Relaxed structures from a DFT study of the reaction BH3(g) + H* → BH2* + H2(g) (exchange with a surface group; the two bonds swap partners) at a surface Ge atom next to Ge on H-covered Si(001)-2×1

They can include metastable forms and reference structures, such as a clean host or a free molecule. Learned potentials proposed many of the starting structures, and made any amorphous part.

A slab (BGe2H49Si110), relaxed in r2SCAN+rVV10 with the first 64 atoms held:
162
Lattice="15.3748 0 0 0 15.3748 0 0 0 25" pbc="T T F"
H 1.922 0.789 6
H 5.766 0.789 6
H 9.609 0.789 6
H 13.453 0.789 6
H 1.922 3.055 6
H 5.766 3.055 6
H 9.609 3.055 6
H 13.453 3.055 6
H 1.922 4.633 6
H 5.766 4.633 6
H 9.609 4.633 6
H 13.453 4.633 6
H 1.922 6.899 6
H 5.766 6.899 6
H 9.609 6.899 6
H 13.453 6.899 6
H 1.922 8.476 6
H 5.766 8.476 6
H 9.609 8.476 6
H 13.453 8.476 6
H 1.922 10.742 6
H 5.766 10.742 6
H 9.609 10.742 6
H 13.453 10.742 6
H 1.922 12.32 6
H 5.766 12.32 6
H 9.609 12.32 6
H 13.453 12.32 6
H 1.922 14.586 6
H 5.766 14.586 6
H 9.609 14.586 6
H 13.453 14.586 6
Si 1.922 1.922 6.968
Si 5.766 1.922 6.968
Si 9.609 1.922 6.968
Si 13.453 1.922 6.968
Si 1.922 5.766 6.968
Si 5.766 5.766 6.968
Si 9.609 5.766 6.968
Si 13.453 5.766 6.968
Si 1.922 9.609 6.968
Si 5.766 9.609 6.968
Si 9.609 9.609 6.968
Si 13.453 9.609 6.968
Si 1.922 13.453 6.968
Si 5.766 13.453 6.968
Si 9.609 13.453 6.968
Si 13.453 13.453 6.968
Si 0 1.922 8.327
Si 3.844 1.922 8.327
Si 7.687 1.922 8.327
Si 11.531 1.922 8.327
Si 0 5.766 8.327
Si 3.844 5.766 8.327
Si 7.687 5.766 8.327
Si 11.531 5.766 8.327
Si 0 9.609 8.327
Si 3.844 9.609 8.327
Si 7.687 9.609 8.327
Si 11.531 9.609 8.327
Si 0 13.453 8.327
Si 3.844 13.453 8.327
Si 7.687 13.453 8.327
Si 11.531 13.453 8.327
Si 3.877 0 9.684
Si 7.654 0 9.684
Si 11.565 0 9.684
Si 15.342 0 9.684
Si 3.872 3.841 9.679
Si 7.661 3.846 9.689
Si 11.56 3.847 9.69
Si 15.345 3.841 9.678
Si 3.873 7.687 9.682
Si 7.656 7.687 9.684
Si 11.565 7.687 9.687
Si 15.339 7.687 9.684
Si 3.873 11.533 9.679
Si 7.661 11.529 9.689
Si 11.56 11.528 9.69
Si 15.345 11.534 9.678
Si 1.922 0 10.957
Si 9.61 0 10.956
Si 1.921 3.842 10.956
Si 9.609 3.858 10.983
Si 1.919 7.687 10.957
Si 9.607 7.687 10.964
Si 1.921 11.533 10.956
Si 9.609 11.516 10.983
Si 5.766 0 11.126
Si 13.454 0 11.126
Si 5.761 3.832 11.114
Si 13.46 3.835 11.115
Si 5.765 7.687 11.12
Si 13.453 7.687 11.129
Si 5.761 11.542 11.114
Si 13.46 11.539 11.115
Si 1.922 1.921 12.273
Si 9.61 1.921 12.276
Si 1.919 5.764 12.27
Si 9.626 5.794 12.312
Si 1.919 9.611 12.27
Si 9.626 9.581 12.312
Si 1.922 13.454 12.273
Si 9.611 13.454 12.276
Si 5.766 1.92 12.529
Si 13.453 1.921 12.526
Si 13.46 5.749 12.512
Si 5.749 5.753 12.503
Si 5.749 9.621 12.503
Si 13.46 9.626 12.512
Si 5.766 13.454 12.529
Si 13.453 13.454 12.526
Si 0.109 1.922 13.767
Si 3.734 1.921 13.767
Si 7.799 1.918 13.769
Si 11.423 1.919 13.768
Si 7.758 5.727 13.764
Si 0.108 5.763 13.764
Si 3.731 5.761 13.761
Si 11.457 5.754 13.779
Si 0.108 9.612 13.764
Si 3.731 9.614 13.761
Si 7.758 9.647 13.764
Si 11.456 9.621 13.779
Si 0.109 13.453 13.766
Si 3.734 13.454 13.767
Si 7.799 13.457 13.769
Si 11.423 13.455 13.769
Si 0.717 0 14.986
Si 3.125 0 14.987
Si 8.408 0 14.99
Si 10.816 0 14.988
Si 0.717 3.843 14.986
Si 3.125 3.842 14.986
Si 8.411 3.83 14.998
Si 10.82 3.838 14.991
Si 0.716 7.687 14.98
Si 3.128 7.687 14.977
Ge 8.194 7.687 15.043
Si 0.717 11.531 14.986
Si 3.125 11.532 14.986
Si 8.411 11.545 14.998
Si 10.82 11.537 14.991
Ge 11.227 7.688 15.161
H 12.388 7.688 16.179
H 0.181 0 16.38
H 3.661 0 16.38
H 7.87 0 16.382
H 11.352 0 16.381
H 0.182 3.844 16.38
H 3.664 3.847 16.378
H 7.871 3.833 16.388
H 11.35 3.831 16.386
H 0.191 7.687 16.377
H 3.667 7.688 16.369
H 0.182 11.53 16.38
H 3.664 11.528 16.378
H 7.871 11.541 16.389
H 11.351 11.544 16.386
B 9.513 7.686 16.527
H 9.633 6.643 17.109
H 9.632 8.726 17.112
